Relaxed surfaces of ReMnB4 (Pmmn)

Miller indices refer to the conventional cell with roughly a = 2.9 Å, b = 7.2 Å, c = 4.9 Å. A slab's termination, or an adsorbate's site, needn't be the most stable one. Unless it was free, the lattice is the bulk crystal's, which may come from another functional.

A (001) slab (48 B, 12 Mn and 12 Re atoms), relaxed in r2SCAN with the first 24 atoms held:
72
Lattice="5.7473 0 0 2.8779 7.2695 0 0 0 27.5571" pbc="T T F"
B 2.159 3.959 12.15
B 5.033 3.959 12.15
B 5.032 6.945 12.15
B 7.905 6.945 12.15
Mn 2.156 1.817 12.152
Mn 5.03 1.817 12.152
B 0.72 0.324 12.923
B 3.594 0.324 12.923
B 3.593 3.31 12.923
B 6.466 3.31 12.923
Mn 3.595 5.452 12.921
Mn 6.469 5.452 12.921
Re 0.719 1.817 14.556
Re 3.593 1.817 14.556
B 3.595 4.004 14.565
B 6.469 4.004 14.565
B 3.595 6.9 14.565
B 6.469 6.9 14.565
B 2.157 0.37 15.398
B 5.03 0.37 15.398
B 2.156 3.265 15.398
B 5.03 3.265 15.398
Re 2.158 5.452 15.407
Re 5.032 5.452 15.407
Mn 2.156 1.817 7.406
Mn 5.03 1.817 7.406
B 2.161 4.121 7.506
B 5.034 4.121 7.506
B 5.03 6.783 7.506
B 7.904 6.783 7.506
B 0.717 0.271 7.886
B 3.591 0.271 7.886
B 3.595 3.364 7.886
B 6.469 3.364 7.886
Mn 3.595 5.452 8.142
Mn 6.469 5.452 8.142
Re 0.719 1.817 9.676
Re 3.593 1.817 9.676
B 3.594 3.992 9.668
B 6.468 3.992 9.668
B 3.596 6.912 9.668
B 6.47 6.912 9.668
B 2.157 0.373 10.504
B 5.031 0.373 10.504
B 2.155 3.262 10.504
B 5.029 3.262 10.504
Re 2.158 5.452 10.517
Re 5.032 5.452 10.517
B 2.158 3.947 17.042
B 5.032 3.947 17.042
B 5.032 6.957 17.042
B 7.906 6.957 17.042
Mn 2.156 1.817 17.055
Mn 5.03 1.817 17.055
B 0.722 0.326 17.81
B 3.595 0.326 17.81
B 3.591 3.309 17.81
B 6.465 3.309 17.81
Mn 3.595 5.452 17.802
Mn 6.469 5.452 17.802
Re 0.719 1.817 19.419
Re 3.593 1.817 19.419
B 3.595 3.969 19.599
B 6.468 3.969 19.599
B 3.596 6.935 19.599
B 6.469 6.935 19.599
Re 2.158 5.452 20.137
Re 5.032 5.452 20.137
B 2.156 0.361 20.16
B 5.029 0.361 20.16
B 2.157 3.274 20.16
B 5.031 3.274 20.16

A (101) slab (80 B, 20 Mn and 20 Re atoms), relaxed in r2SCAN:
120
Lattice="5.6718 0 0 0.0043 14.539 0 0 0 25.2795" pbc="T T F"
B 0.77 0.367 7.363
B 0.764 3.27 7.369
Re 0.716 5.455 7.387
B 0.772 7.636 7.363
B 0.766 10.54 7.369
Re 0.718 12.725 7.387
B 3.612 0.379 7.544
B 3.61 3.256 7.526
Mn 3.647 5.449 7.487
B 3.614 7.648 7.544
B 3.612 10.526 7.526
Mn 3.649 12.718 7.487
B 5.035 3.93 7.998
B 2.175 4.01 8.016
B 2.175 6.897 8.008
B 5.042 6.979 7.995
B 5.037 11.2 7.998
B 2.177 11.279 8.016
B 2.177 14.167 8.008
B 5.044 14.249 7.995
Re 2.161 1.82 8.104
Re 2.163 9.09 8.104
Mn 5.011 1.821 8.172
Mn 5.013 9.09 8.172
B 5.052 0.316 9.736
B 5.054 3.322 9.73
B 5.054 7.586 9.736
B 5.056 10.592 9.73
B 2.182 0.371 9.769
B 2.182 3.269 9.769
Re 2.171 5.454 9.768
Mn 5.07 5.458 9.767
B 2.184 7.64 9.769
B 2.184 10.538 9.769
Re 2.173 12.723 9.768
Mn 5.072 12.728 9.767
Mn 0.778 1.819 10.584
Re 3.637 1.821 10.562
B 0.77 3.963 10.587
B 3.64 4.012 10.571
B 0.771 6.949 10.587
B 3.637 6.898 10.57
Mn 0.78 9.088 10.584
Re 3.639 9.09 10.562
B 0.772 11.233 10.587
B 3.642 11.282 10.571
B 0.773 14.218 10.587
B 3.64 14.168 10.57
B 0.838 0.331 12.216
B 3.643 0.372 12.233
B 0.837 3.31 12.212
B 3.643 3.271 12.231
Mn 0.839 5.457 12.22
Re 3.641 5.455 12.24
B 0.84 7.601 12.216
B 3.645 7.641 12.233
B 3.645 10.54 12.231
B 0.839 10.58 12.212
Mn 0.841 12.726 12.22
Re 3.644 12.725 12.24
Re 5.096 1.822 13.039
B 5.095 4.006 13.049
B 5.095 6.905 13.046
Re 5.099 9.091 13.039
B 5.097 11.275 13.049
B 5.097 14.175 13.046
Mn 2.227 1.82 13.059
B 2.229 3.967 13.068
B 2.228 6.946 13.064
Mn 2.229 9.089 13.059
B 2.232 11.236 13.068
B 2.231 14.215 13.064
B 2.295 0.328 14.693
B 5.1 0.379 14.71
B 2.296 3.314 14.692
B 5.098 3.265 14.709
Mn 2.288 5.458 14.695
Re 5.101 5.456 14.717
B 2.298 7.598 14.693
B 5.103 7.648 14.71
B 5.1 10.534 14.709
B 2.298 10.583 14.692
Mn 2.29 12.727 14.695
Re 5.103 12.726 14.717
Re 0.895 1.823 15.512
Mn 3.668 1.818 15.513
B 0.884 4.008 15.511
B 3.684 3.955 15.549
B 0.884 6.906 15.51
B 3.686 6.961 15.544
Re 0.897 9.092 15.512
Mn 3.67 9.088 15.513
B 3.686 11.224 15.549
B 0.886 11.278 15.511
B 0.887 14.176 15.51
B 3.688 14.23 15.544
Mn 3.727 5.456 17.108
Mn 3.729 12.726 17.108
Re 0.905 5.457 17.176
Re 0.907 12.726 17.176
B 3.696 0.298 17.284
B 0.891 0.379 17.271
B 0.891 3.267 17.264
B 3.703 3.347 17.282
B 0.893 7.649 17.271
B 3.698 7.567 17.284
B 0.894 10.537 17.264
B 3.705 10.616 17.282
B 5.126 6.898 17.736
B 5.128 14.168 17.736
Mn 5.091 1.828 17.792
B 5.128 4.021 17.754
Mn 5.093 9.098 17.792
B 5.13 11.29 17.754
Re 2.35 1.821 17.892
B 2.302 4.006 17.911
B 2.296 6.91 17.917
Re 2.352 9.091 17.892
B 2.304 11.276 17.911
B 2.299 14.18 17.917

A (111) slab (48 B, 12 Mn and 12 Re atoms, net moment 0.1 μB), relaxed in r2SCAN with the first 28 atoms held:
72
Lattice="5.6718 0 0 -1.4538 7.6789 0 0 0 28.6214" pbc="T T F"
B 0.775 4.841 11.98
B 3.637 4.803 11.951
B 3.645 0.828 12.351
B 0.835 0.876 12.351
Mn 0.774 6.868 12.673
Re 3.646 6.875 12.653
Mn 0.838 2.903 13.042
Re 3.638 2.896 13.061
B 2.231 1.216 13.364
B 5.093 1.264 13.364
B 0.838 4.929 13.735
B 3.647 4.967 13.764
B -0.579 4.005 14.296
B 2.231 4.043 14.325
B 5.101 0.03 14.696
B 2.291 0.078 14.696
Re -0.57 6.076 14.998
Mn 2.23 6.07 15.018
Mn 2.294 2.105 15.387
Re 5.094 2.098 15.407
B 3.687 0.418 15.709
B 0.877 0.466 15.709
B 2.294 4.131 16.08
B -0.569 4.169 16.109
B 0.877 3.207 16.642
B 3.686 3.245 16.671
B -0.569 6.91 17.042
B 2.293 6.958 17.041
B 0.774 2.338 7.685
B 3.611 2.234 7.823
Re 2.13 0.755 8.024
Mn 5.078 0.76 8.121
B -0.673 6.633 8.147
Re 0.695 4.436 8.43
B 5.03 2.79 8.48
B 2.18 2.86 8.52
Mn 3.635 4.431 8.493
B 0.764 6.529 9.111
B 3.566 6.5 9.055
B 2.179 5.603 9.555
B -0.668 5.618 9.685
B 2.177 1.611 9.98
B 5.05 1.696 9.996
Re 2.179 7.668 10.31
Mn -0.669 7.662 10.36
Mn -0.599 3.71 10.711
Re 2.176 3.689 10.689
B 0.773 2.016 11.015
B 3.634 2.059 11.006
B -0.612 5.738 11.41
B 2.19 5.764 11.412
Mn 3.69 5.267 17.333
Re 0.88 5.287 17.36
Re 0.894 1.302 17.743
Mn 3.74 1.309 17.76
B 3.69 7.261 18.053
B 0.892 7.362 18.071
B 0.877 3.362 18.413
B 3.762 3.344 18.455
B 2.356 2.44 18.968
B 5.13 2.417 19.051
B 0.849 6.145 19.476
Mn -0.525 4.508 19.636
B 3.686 6.139 19.559
Re 2.299 4.524 19.657
Mn 5.176 0.504 19.947
Re 2.198 0.587 20.091
B -0.579 6.663 20.234
B 2.262 6.734 20.261
B 0.395 2.139 20.709
B 2.087 2.634 20.736
B 0.865 3.727 20.997

A (012) slab (80 B, 20 Mn and 20 Re atoms, net moment 1.6 μB), relaxed in r2SCAN with the first 44 atoms held:
120
Lattice="5.7473 0 0 2.8821 15.3392 0 0 0 26.1213" pbc="T T F"
B 3.598 6.295 10.943
B 6.472 6.295 10.943
B 5.039 13.998 10.986
B 7.912 13.998 10.986
B 0.722 2.369 11.355
B 3.595 2.369 11.355
B 2.163 9.986 11.369
B 5.037 9.986 11.369
B 2.156 1.403 11.909
B 5.03 1.403 11.909
B 3.597 9.125 11.895
B 6.47 9.125 11.895
B 3.595 5.114 12.278
B 6.469 5.114 12.278
B 5.036 12.817 12.321
B 7.909 12.817 12.321
Re 2.158 3.473 12.615
Re 5.032 3.473 12.615
Mn 3.599 11.156 12.575
Mn 6.473 11.156 12.575
Re 3.597 7.19 12.966
Re 6.471 7.19 12.966
Mn 5.038 14.846 13.006
Mn 7.912 14.846 13.006
B 2.161 5.549 13.303
B 5.034 5.549 13.303
B 3.602 13.185 13.26
B 6.476 13.185 13.26
B 2.159 1.537 13.686
B 5.033 1.537 13.686
B 3.6 9.26 13.672
B 6.473 9.26 13.672
B 0.719 0.676 14.212
B 3.593 0.676 14.212
B 2.16 8.293 14.226
B 5.034 8.293 14.226
B 2.158 4.368 14.638
B 5.032 4.368 14.638
B 3.599 12.004 14.595
B 6.473 12.004 14.595
Mn 0.722 2.707 14.893
Mn 3.595 2.707 14.893
Re 2.163 10.363 14.932
Re 5.036 10.363 14.932
B 3.548 6.58 7.622
B 5.023 7.286 7.647
B 6.506 6.561 7.682
B 5.035 14.045 7.907
B 7.91 14.186 7.854
B 2.152 10.653 8.032
Mn 3.508 12.63 8.034
Mn 6.573 12.626 8.034
Re 2.162 5.015 8.084
Re 5.04 5.059 8.052
B 0.702 3.368 8.21
Re 3.572 8.723 8.348
Re 6.476 8.709 8.361
B 6.465 14.72 8.447
Mn 2.142 0.977 8.504
Mn 5.021 0.997 8.496
B 2.171 7.109 8.526
B 3.604 14.713 8.473
B 2.177 3.074 9.049
B 3.605 10.778 9.049
B 6.447 10.77 9.048
B 4.985 3.11 9.052
B 3.586 2.257 9.55
B 5.025 9.824 9.524
B 0.709 2.235 9.593
B 2.157 9.806 9.658
B 2.161 5.906 9.992
B 5.031 5.869 9.978
B 3.595 13.584 9.955
B 6.471 13.584 9.95
Mn 3.591 4.272 10.277
Mn 6.476 4.269 10.308
Re 5.031 11.911 10.262
Re 7.903 11.913 10.31
Re 0.718 0.292 10.664
Re 3.595 0.298 10.657
Mn 2.161 7.968 10.652
Mn 5.041 7.972 10.72
Mn 5.034 6.373 15.327
Re 3.601 14.107 15.257
Re 6.477 14.089 15.25
Mn 2.158 6.383 15.356
B 3.606 4.739 15.61
B 6.467 4.717 15.621
B 5.036 12.435 15.612
B 7.915 12.43 15.614
B 0.723 0.843 16.01
B 3.598 0.827 15.974
B 2.167 8.443 15.999
B 5.043 8.415 15.995
B 4.996 15.196 16.533
B 7.958 15.206 16.532
B 3.549 7.613 16.58
B 6.527 7.595 16.569
B 3.579 3.562 17.133
Mn 3.617 9.645 17.135
Mn 6.464 9.622 17.148
B 5.108 11.327 17.135
Re 5.012 1.923 17.247
B 0.736 3.55 17.202
B 7.849 11.319 17.153
Re 2.177 1.913 17.257
Mn 4.94 13.354 17.471
Mn 8.022 13.358 17.47
Re 3.595 5.715 17.598
Re 6.477 5.708 17.591
B 3.605 11.831 17.661
B 5.026 4.103 17.808
B 2.165 4.118 17.875
B 6.478 12.146 17.886
B 5.99 7.848 18.218
B 4.122 7.859 18.205
B 5.547 15.287 18.195
B 7.417 15.282 18.196
B 6.475 13.933 18.593
B 5.042 6.675 18.85
